Relaxed surfaces of SiZnIn2N4 (Pmn21)

Miller indices refer to the conventional cell with roughly a = 6.6 Å, b = 5.7 Å, c = 5.4 Å. A slab's termination, or an adsorbate's site, needn't be the most stable one. Unless it was free, the lattice is the bulk crystal's, which may come from another functional.

A (110) slab with O added as an adsorbate (8 In, 16 N, 1 O, 4 Si and 4 Zn atoms), relaxed in r2SCAN with the first 17 atoms held:
33
Lattice="5.3796 0 0 0 8.754 0 0 0 22.1674" pbc="T T F"
N 3.414 8.37 6.067
Zn 5.267 7.95 6.224
N 0.549 6.112 6.405
In 2.57 6.52 6.401
In 5.338 2.426 7.036
N 3.285 2.257 7.103
N 0.971 0.603 7.224
Si 2.747 0.629 7.286
Si 0.019 5.587 7.969
N 3.648 5.628 8.009
In 2.712 3.788 8.436
N 0.562 3.948 8.37
N 3.209 8.753 8.931
In 0.015 8.665 9.095
N 0.664 6.634 9.235
Zn 2.706 6.794 9.419
Zn 0.016 3.161 10.249
N 3.364 3.288 10.449
In 2.692 1.243 10.598
N 0.508 1.206 10.736
In 0.03 6.221 11.24
N 3.263 6.026 11.285
N 0.956 4.35 11.562
Si 2.691 4.402 11.589
Si 0.058 0.624 12.402
N 3.655 0.55 12.469
N 0.606 7.745 12.59
In 2.642 7.427 12.768
N 3.192 3.881 13.247
Zn 2.627 1.93 13.425
In 0.188 3.705 13.466
N 0.727 1.69 13.575
O 2.296 4.697 14.062

A (110) slab with O added as an adsorbate (8 In, 16 N, 1 O, 4 Si and 4 Zn atoms), relaxed in r2SCAN with the first 17 atoms held:
33
Lattice="5.3796 0 0 0 8.754 0 0 0 22.1674" pbc="T T F"
N 3.414 8.37 6.067
Zn 5.267 7.95 6.224
N 0.549 6.112 6.405
In 2.57 6.52 6.401
In 5.338 2.426 7.036
N 3.285 2.257 7.103
N 0.971 0.603 7.224
Si 2.747 0.629 7.286
Si 0.019 5.587 7.969
N 3.648 5.628 8.009
In 2.712 3.788 8.436
N 0.562 3.948 8.37
N 3.209 8.753 8.931
In 0.015 8.665 9.095
N 0.664 6.634 9.235
Zn 2.706 6.794 9.419
Zn 0.016 3.161 10.249
N 3.366 3.284 10.465
In 2.67 1.249 10.613
N 0.481 1.186 10.771
N 3.278 6.036 11.176
In 0.039 6.161 11.22
Si 2.743 4.435 11.619
N 1.01 4.325 11.654
Si 5.376 0.529 12.412
N 3.591 0.504 12.468
N 0.597 7.666 12.569
In 2.654 7.359 12.709
N 3.41 4.308 13.277
In 0.109 3.51 13.409
Zn 2.479 1.622 13.63
N 0.566 1.511 13.674
O 2.536 3.498 14.114

A (110) slab with O added as an adsorbate (8 In, 16 N, 1 O, 4 Si and 4 Zn atoms), relaxed in r2SCAN with the first 17 atoms held:
33
Lattice="5.3796 0 0 0 8.754 0 0 0 22.1674" pbc="T T F"
N 3.414 8.37 6.067
Zn 5.267 7.95 6.224
N 0.549 6.112 6.405
In 2.57 6.52 6.401
In 5.338 2.426 7.036
N 3.285 2.257 7.103
N 0.971 0.603 7.224
Si 2.747 0.629 7.286
Si 0.019 5.587 7.969
N 3.648 5.628 8.009
In 2.712 3.788 8.436
N 0.562 3.948 8.37
N 3.209 8.753 8.931
In 0.015 8.665 9.095
N 0.664 6.634 9.235
Zn 2.706 6.794 9.419
Zn 0.016 3.161 10.249
N 3.353 3.316 10.44
In 2.691 1.29 10.586
N 0.535 1.208 10.71
In 0.027 6.177 11.226
N 3.262 5.977 11.326
N 0.943 4.323 11.654
Si 2.689 4.343 11.704
N 3.789 0.507 12.281
Si 0.163 0.555 12.341
N 0.663 7.687 12.534
In 2.67 7.367 12.795
In 5.198 3.412 13.214
N 3.193 3.84 13.291
N 0.673 1.594 13.589
Zn 2.473 2.107 13.74
O 3.398 0.34 13.757

A (110) slab with S added as an adsorbate (8 In, 16 N, 1 S, 4 Si and 4 Zn atoms), relaxed in r2SCAN with the first 17 atoms held:
33
Lattice="5.3796 0 0 0 8.754 0 0 0 22.1674" pbc="T T F"
N 3.414 8.37 6.067
Zn 5.267 7.95 6.224
N 0.549 6.112 6.405
In 2.57 6.52 6.401
In 5.338 2.426 7.036
N 3.285 2.257 7.103
N 0.971 0.603 7.224
Si 2.747 0.629 7.286
Si 0.019 5.587 7.969
N 3.648 5.628 8.009
In 2.712 3.788 8.436
N 0.562 3.948 8.37
N 3.209 8.753 8.931
In 0.015 8.665 9.095
N 0.664 6.634 9.235
Zn 2.706 6.794 9.419
Zn 0.016 3.161 10.249
N 3.357 3.272 10.454
In 2.685 1.216 10.611
N 0.496 1.214 10.738
In 0.027 6.242 11.241
N 3.259 6.035 11.266
N 0.961 4.36 11.576
Si 2.696 4.416 11.561
Si 0.044 0.616 12.399
N 3.639 0.535 12.492
N 0.613 7.758 12.584
In 2.643 7.368 12.868
N 3.266 3.915 13.23
Zn 2.6 1.914 13.415
In 0.13 3.691 13.435
N 0.707 1.7 13.577
S 2.413 4.967 14.388

A (110) slab with S added as an adsorbate (8 In, 16 N, 1 S, 4 Si and 4 Zn atoms), relaxed in r2SCAN with the first 17 atoms held:
33
Lattice="5.3796 0 0 0 8.754 0 0 0 22.1674" pbc="T T F"
N 3.414 8.37 6.067
Zn 5.267 7.95 6.224
N 0.549 6.112 6.405
In 2.57 6.52 6.401
In 5.338 2.426 7.036
N 3.285 2.257 7.103
N 0.971 0.603 7.224
Si 2.747 0.629 7.286
Si 0.019 5.587 7.969
N 3.648 5.628 8.009
In 2.712 3.788 8.436
N 0.562 3.948 8.37
N 3.209 8.753 8.931
In 0.015 8.665 9.095
N 0.664 6.634 9.235
Zn 2.706 6.794 9.419
Zn 0.016 3.161 10.249
N 3.356 3.303 10.421
In 2.724 1.256 10.601
N 0.544 1.125 10.788
In 0.018 6.159 11.198
N 3.23 6.035 11.273
N 0.956 4.33 11.622
Si 2.711 4.375 11.673
Si 0.017 0.674 12.434
N 3.64 0.589 12.452
N 0.603 7.693 12.732
In 2.851 7.4 12.913
N 3.214 3.848 13.236
In 5.273 3.62 13.349
Zn 2.565 2.02 13.437
N 0.685 1.696 13.615
S 5.101 6.909 14.116

A (110) slab (8 In, 16 N, 4 Si and 4 Zn atoms), relaxed in r2SCAN with the first 17 atoms held:
32
Lattice="5.3796 0 0 0 8.754 0 0 0 22.1674" pbc="T T F"
N 3.414 8.37 6.067
Zn 5.267 7.95 6.224
N 0.549 6.112 6.405
In 2.57 6.52 6.401
In 5.338 2.426 7.036
N 3.285 2.257 7.103
N 0.971 0.603 7.224
Si 2.747 0.629 7.286
Si 0.019 5.587 7.969
N 3.648 5.628 8.009
In 2.712 3.788 8.436
N 0.562 3.948 8.37
N 3.209 8.753 8.931
In 0.015 8.665 9.095
N 0.664 6.634 9.235
Zn 2.706 6.794 9.419
Zn 0.016 3.161 10.249
N 3.353 3.321 10.434
In 2.704 1.29 10.574
N 0.518 1.202 10.739
In 0.022 6.167 11.231
N 3.251 6.006 11.298
N 0.959 4.327 11.662
Si 2.709 4.368 11.7
Si 0.055 0.573 12.386
N 3.657 0.598 12.445
In 2.647 7.528 12.633
N 0.593 7.699 12.565
In 5.26 3.438 13.268
N 3.239 3.842 13.263
Zn 2.577 2.004 13.447
N 0.723 1.585 13.605

A (110) slab (8 In, 16 N, 4 Si and 4 Zn atoms), relaxed in HSE06+D4 with the first 17 atoms held:
32
Lattice="5.3796 0 0 0 8.754 0 0 0 22.1674" pbc="T T F"
N 3.414 8.37 6.067
Zn 5.267 7.95 6.224
N 0.549 6.112 6.405
In 2.57 6.52 6.401
In 5.338 2.426 7.036
N 3.285 2.257 7.103
N 0.971 0.603 7.224
Si 2.747 0.629 7.286
Si 0.019 5.587 7.969
N 3.648 5.628 8.009
In 2.712 3.788 8.436
N 0.562 3.948 8.37
N 3.209 8.753 8.931
In 0.015 8.665 9.095
N 0.664 6.634 9.235
Zn 2.706 6.794 9.419
Zn 0.016 3.161 10.249
N 3.345 3.316 10.413
In 2.702 1.299 10.54
N 0.529 1.21 10.699
In 0.018 6.158 11.209
N 3.263 5.996 11.289
N 0.96 4.338 11.649
Si 2.709 4.362 11.68
Si 0.057 0.572 12.328
N 3.66 0.588 12.384
N 0.605 7.704 12.5
In 2.643 7.539 12.559
In 5.257 3.423 13.217
N 3.25 3.822 13.228
Zn 2.576 1.987 13.406
N 0.715 1.584 13.546

A (110) slab with O added as an adsorbate (8 In, 16 N, 1 O, 4 Si and 4 Zn atoms), relaxed in HSE06+D4 with the first 17 atoms held:
33
Lattice="5.3796 0 0 0 8.754 0 0 0 22.1674" pbc="T T F"
N 3.414 8.37 6.067
Zn 5.267 7.95 6.224
N 0.549 6.112 6.405
In 2.57 6.52 6.401
In 5.338 2.426 7.036
N 3.285 2.257 7.103
N 0.971 0.603 7.224
Si 2.747 0.629 7.286
Si 0.019 5.587 7.969
N 3.648 5.628 8.009
In 2.712 3.788 8.436
N 0.562 3.948 8.37
N 3.209 8.753 8.931
In 0.015 8.665 9.095
N 0.664 6.634 9.235
Zn 2.706 6.794 9.419
Zn 0.016 3.161 10.249
N 3.357 3.291 10.429
In 2.691 1.267 10.552
N 0.523 1.212 10.693
In 0.023 6.201 11.214
N 3.27 6.012 11.278
N 0.954 4.355 11.554
Si 2.69 4.392 11.583
Si 0.062 0.62 12.339
N 3.662 0.548 12.393
N 0.61 7.743 12.518
In 2.634 7.473 12.654
N 3.194 3.845 13.222
Zn 2.632 1.907 13.387
In 0.197 3.676 13.429
N 0.725 1.675 13.516
O 2.276 4.603 14.049

A (110) slab with S added as an adsorbate (8 In, 16 N, 1 S, 4 Si and 4 Zn atoms), relaxed in HSE06+D4 with the first 17 atoms held:
33
Lattice="5.3796 0 0 0 8.754 0 0 0 22.1674" pbc="T T F"
N 3.414 8.37 6.067
Zn 5.267 7.95 6.224
N 0.549 6.112 6.405
In 2.57 6.52 6.401
In 5.338 2.426 7.036
N 3.285 2.257 7.103
N 0.971 0.603 7.224
Si 2.747 0.629 7.286
Si 0.019 5.587 7.969
N 3.648 5.628 8.009
In 2.712 3.788 8.436
N 0.562 3.948 8.37
N 3.209 8.753 8.931
In 0.015 8.665 9.095
N 0.664 6.634 9.235
Zn 2.706 6.794 9.419
Zn 0.016 3.161 10.249
N 3.351 3.266 10.435
In 2.683 1.224 10.579
N 0.508 1.216 10.703
N 3.272 6.025 11.247
In 0.025 6.233 11.216
Si 2.699 4.412 11.54
N 0.965 4.37 11.556
N 3.639 0.527 12.438
Si 0.045 0.614 12.351
N 0.617 7.758 12.527
In 2.637 7.377 12.793
N 3.275 3.914 13.198
Zn 2.606 1.911 13.377
In 0.127 3.679 13.381
N 0.705 1.703 13.522
S 2.403 4.967 14.323
